Relaxed structures: Pm-3m Rb3AuO(110) on Fd-3m Ge(110)

1 cell of Rb3AuO(110) on 2 of Ge(110), with [001] along [001]; the film is strained by +3.6% and +3.6% in the plane and −2.4% along its normal. The learned potential PET-MAD placed the film on the substrate, for up to three pairs of terminations. DFT then relaxed up to 6 Å on each side of the interface, with the rest of the substrate held and the rest of the film rigid, and the same atoms of each slab alone.

The interface (6 Au, 44 Ge, 4 H, 6 O and 18 Rb atoms), relaxed in r2SCAN+rVV10:
78
Lattice="0 5.658 0 -8.0016 0 0 0 0 60.48" pbc="T T F"
H -7.991 1.942 7.938
H -3.99 1.942 7.938
H -6 5.136 7.934
H -1.999 5.136 7.934
Ge -7.998 2.852 9.18
Ge -3.997 2.852 9.18
Ge -5.997 4.229 9.18
Ge -1.997 4.229 9.18
Ge -5.998 0.001 11.151
Ge -1.997 0.001 11.151
Ge -7.998 1.418 11.151
Ge -3.997 1.418 11.151
Ge -8 2.829 13.154
Ge -3.999 2.829 13.154
Ge -5.999 4.246 13.153
Ge -1.998 4.246 13.153
Ge -6.001 0 15.154
Ge -2 0 15.154
Ge -4.001 1.415 15.154
Ge 0 1.415 15.154
Ge -4.001 2.829 17.155
Ge 0 2.829 17.155
Ge -6.001 4.244 17.155
Ge -2 4.244 17.155
Ge -6.001 0 19.155
Ge -2 0 19.155
Ge -4.001 1.415 19.155
Ge 0 1.415 19.155
Ge -4.001 2.829 21.155
Ge 0 2.829 21.155
Ge -6.001 4.244 21.155
Ge -2 4.244 21.155
Ge -6.001 0 23.156
Ge -2 0 23.156
Ge -4.001 1.415 23.156
Ge 0 1.415 23.156
Ge -6.032 4.221 25.121
Ge -4.036 2.805 25.161
Ge -0.051 2.821 25.182
Ge -2.07 4.28 25.215
Ge -5.992 5.594 27.148
Ge -0.098 1.307 27.174
Ge -4.168 1.615 27.321
Ge -2.161 5.644 27.313
Ge -5.536 3.594 28.673
Ge -7.951 3.054 28.883
Ge -1.8 4.624 29.563
Ge -3.588 2.817 29.958
Rb -6.317 0.538 30.756
Au -4.322 3.493 32.332
Rb -0.155 3.54 32.621
O -7.88 0.768 32.782
Rb -2.43 0.687 33.423
Rb -5.983 0.738 34.5
O -3.611 0.726 36.035
Au -7.612 3.554 36.035
Rb -3.611 3.554 36.035
Rb -5.611 0.726 37.919
Rb -1.611 0.726 37.919
O -7.612 0.726 39.803
Rb -7.612 3.554 39.803
Au -3.611 3.554 39.803
Rb -5.611 0.726 41.687
Rb -1.611 0.726 41.687
O -3.611 0.726 43.571
Au -7.612 3.554 43.571
Rb -3.611 3.554 43.571
Rb -5.611 0.726 45.455
Rb -1.611 0.726 45.455
O -7.612 0.726 47.339
Rb -7.612 3.554 47.339
Au -3.611 3.554 47.339
Rb -1.878 0.727 48.933
Rb -5.91 0.732 49.547
Au -7.976 3.568 50.916
O -3.544 0.725 51.061
Rb -4.02 3.561 51.056
Rb -1.518 0.73 52.542

The strained slab of Pm-3m Rb3AuO(110) alone (6 Au, 6 O and 18 Rb atoms), relaxed in r2SCAN+rVV10:
30
Lattice="0 5.658 0 -8.0016 0 0 0 0 35.84" pbc="T T F"
Rb -5.8 0.667 7.044
O -7.774 0.663 8.594
Au -4.223 3.501 8.689
Rb -0.188 3.495 8.658
Rb -2.184 0.677 10.022
Rb -6.103 0.652 10.716
O -3.789 0.656 12.289
Au -7.79 3.485 12.289
Rb -3.789 3.485 12.289
Rb -5.79 0.656 14.173
Rb -1.789 0.656 14.173
O -7.79 0.656 16.057
Rb -7.79 3.485 16.057
Au -3.789 3.485 16.057
Rb -5.79 0.656 17.941
Rb -1.789 0.656 17.941
O -3.789 0.656 19.826
Au -7.79 3.485 19.826
Rb -3.789 3.485 19.826
Rb -5.79 0.656 21.709
Rb -1.789 0.656 21.709
O -7.79 0.656 23.593
Rb -7.79 3.485 23.593
Au -3.789 3.485 23.593
Rb -2.056 0.657 25.187
Rb -6.088 0.663 25.801
Au -0.153 3.498 27.17
O -3.722 0.656 27.315
Rb -4.198 3.491 27.311
Rb -1.696 0.661 28.796
